Relaxed structures from a DFT study of Si on Al's site in Al2O3 (C2/m)

They can include metastable forms and reference structures, such as a clean host or a free molecule. Learned potentials proposed many of the starting structures, and made any amorphous part.

A periodic cell (Al75O114Si, charge -1), relaxed in r2SCAN:
190
Lattice="1.3651 11.64 -5.4524 -10.4439 5.82 -5.4524 3.1743 7.275 10.9047" pbc="T T T"
Al -8.408 17.458 -9.288
O -8.173 11.641 -7.569
O -8.024 14.544 -7.579
O -8.016 17.459 -7.579
Al -5.314 12.844 -7.101
Al -5.194 15.9 -7.066
O -4.303 14.409 -6.795
Al -2.465 14.504 -6.45
Al -8.338 10.177 -6.434
Al -8.343 13.093 -6.428
Al -8.326 15.998 -6.444
O -0.535 11.634 -5.799
O -6.546 13.138 -5.751
O -6.498 15.999 -5.817
O -6.492 18.906 -5.815
O -6.529 10.092 -5.735
O -8.515 8.702 -5.078
O -2.53 10.157 -5.061
O -8.505 11.629 -5.066
O -2.54 13.101 -5.066
O -8.515 14.57 -5.076
O -2.594 15.994 -5.086
Al -6.651 5.817 -4.457
Al -6.673 11.63 -4.451
Al -6.663 14.533 -4.456
Al -6.654 17.449 -4.461
Al -6.649 20.364 -4.456
Al -6.66 8.721 -4.442
Al -0.73 10.168 -4.433
Al -0.741 13.106 -4.436
O -4.809 8.715 -4.119
O 1.106 10.178 -4.119
O -4.821 11.635 -4.139
O 1.091 13.091 -4.112
O -4.816 14.547 -4.12
O -4.817 17.459 -4.126
Al -3.875 10.18 -3.872
Al -3.874 13.088 -3.867
Al -3.878 7.267 -3.832
Al -3.883 16 -3.841
O -6.963 4.361 -3.326
O -6.968 7.26 -3.312
O -1.053 8.719 -3.305
O -6.986 10.176 -3.29
O -1.051 11.637 -3.311
O -6.989 13.087 -3.296
O -1.057 14.558 -3.307
O -6.973 16.002 -3.319
O -6.975 18.912 -3.319
O -6.955 21.815 -3.322
O -3.49 4.337 -2.123
O -3.482 7.253 -2.125
O -3.484 10.176 -2.148
O -3.481 13.088 -2.146
O -3.478 16.001 -2.136
O -3.484 18.913 -2.135
Al -0.688 2.902 -1.612
Al -0.649 5.817 -1.611
Al -6.561 7.227 -1.607
Al -0.666 8.735 -1.6
Al -6.561 10.165 -1.6
Al -0.658 11.645 -1.606
Al -6.565 13.084 -1.605
Al -0.648 14.559 -1.61
Al -6.567 16 -1.615
Al -0.656 17.475 -1.623
Al -6.565 18.913 -1.612
Al -6.578 21.82 -1.609
O 0.251 4.344 -1.304
O -5.64 5.757 -1.321
O 0.251 7.286 -1.287
O -5.633 8.699 -1.318
O 0.272 10.19 -1.315
O -5.628 11.628 -1.315
O 0.279 13.099 -1.316
O -5.633 14.544 -1.322
O 0.281 16.018 -1.326
O -5.631 17.457 -1.329
O -5.627 20.367 -1.332
Al -3.799 5.793 -0.993
Al -3.793 8.72 -1.006
Al -3.787 11.634 -1.013
Al 2.122 13.093 -0.993
Al -3.792 14.545 -1.008
Al -3.784 17.457 -0.996
Al -3.783 20.373 -1.003
O -1.961 5.813 -0.37
O -1.968 8.733 -0.366
O -7.858 10.182 -0.36
O -1.96 11.64 -0.369
O -7.86 13.1 -0.364
O -1.951 14.544 -0.377
O -1.953 17.461 -0.396
O -1.957 2.912 -0.348
O -3.947 21.835 0.343
O -3.952 7.267 0.365
O -3.95 10.186 0.36
O 1.957 11.641 0.37
O -3.945 13.098 0.36
O 1.967 14.543 0.37
O -3.943 15.998 0.353
O -3.947 18.904 0.371
Al -2.119 4.359 0.987
Al -2.121 7.272 0.99
Al -2.124 10.19 0.997
Al -8.019 11.638 0.999
Al -2.116 13.098 1.002
Al -2.081 15.974 0.957
Al -2.112 18.926 0.996
O -0.282 4.367 1.341
O -0.286 7.277 1.338
O -6.175 8.727 1.32
O -0.286 10.193 1.328
O -6.176 11.642 1.318
O -0.27 13.097 1.319
O -6.174 14.554 1.316
O -0.241 15.996 1.294
O -6.178 17.455 1.301
O -0.258 18.915 1.325
O -6.173 20.378 1.306
Al 0.655 2.911 1.621
Al 0.654 5.822 1.626
Al -5.241 7.271 1.612
Al 0.649 8.736 1.618
Al -5.242 10.185 1.607
Al 0.662 11.642 1.612
Al -5.238 13.098 1.608
Al 0.674 14.548 1.614
Al -5.232 16.007 1.607
Al 0.672 17.456 1.624
Al -5.254 18.916 1.615
Al -5.22 21.819 1.611
O -2.435 5.821 2.125
O -2.432 8.735 2.125
O -2.431 11.652 2.132
O -2.418 14.555 2.121
O -2.34 17.384 2.069
O -2.412 20.418 2.055
O 1.061 2.912 3.328
O 1.06 5.828 3.33
O 1.054 8.747 3.323
O -4.835 10.188 3.308
O 1.044 11.67 3.323
O -4.848 13.097 3.318
O 1.008 14.596 3.334
O -4.843 16.006 3.317
O 1.194 17.438 3.299
O 1.177 20.38 3.306
Al -2.02 8.756 3.83
Al -2.021 11.703 3.839
Al -2.043 14.691 3.836
Si -2.17 17.804 3.757
O -1.087 7.294 4.123
O -1.095 10.225 4.119
O -6.99 11.629 4.122
O -1.116 13.187 4.127
O -6.996 14.554 4.124
O -1.21 16.249 4.084
O -0.82 18.856 4.166
Al 0.903 18.909 4.439
Al 0.755 4.372 4.461
Al 0.751 7.286 4.461
Al 0.744 10.204 4.457
Al -5.152 11.637 4.452
Al 0.726 13.131 4.461
Al -5.155 14.555 4.463
Al 0.706 16.07 4.456
O -3.321 8.732 5.05
O 2.578 10.195 5.077
O -3.316 11.651 5.081
O 2.574 13.11 5.077
O -3.327 14.548 5.092
O 2.591 15.993 5.1
O 0.6 5.824 5.82
O 0.596 8.737 5.816
O 0.59 11.659 5.817
O -5.315 13.09 5.817
O 0.572 14.572 5.813
Al 2.427 8.736 6.446
Al -3.462 10.198 6.43
Al 2.426 11.647 6.443
Al 2.428 14.562 6.438
O -1.616 10.185 6.758
O -1.635 13.086 6.78
Al -0.691 8.731 7.078
Al -0.695 11.635 7.072
O 2.13 7.277 7.58
O 2.116 10.193 7.575
O 2.118 13.102 7.581
Al 2.54 7.27 9.283
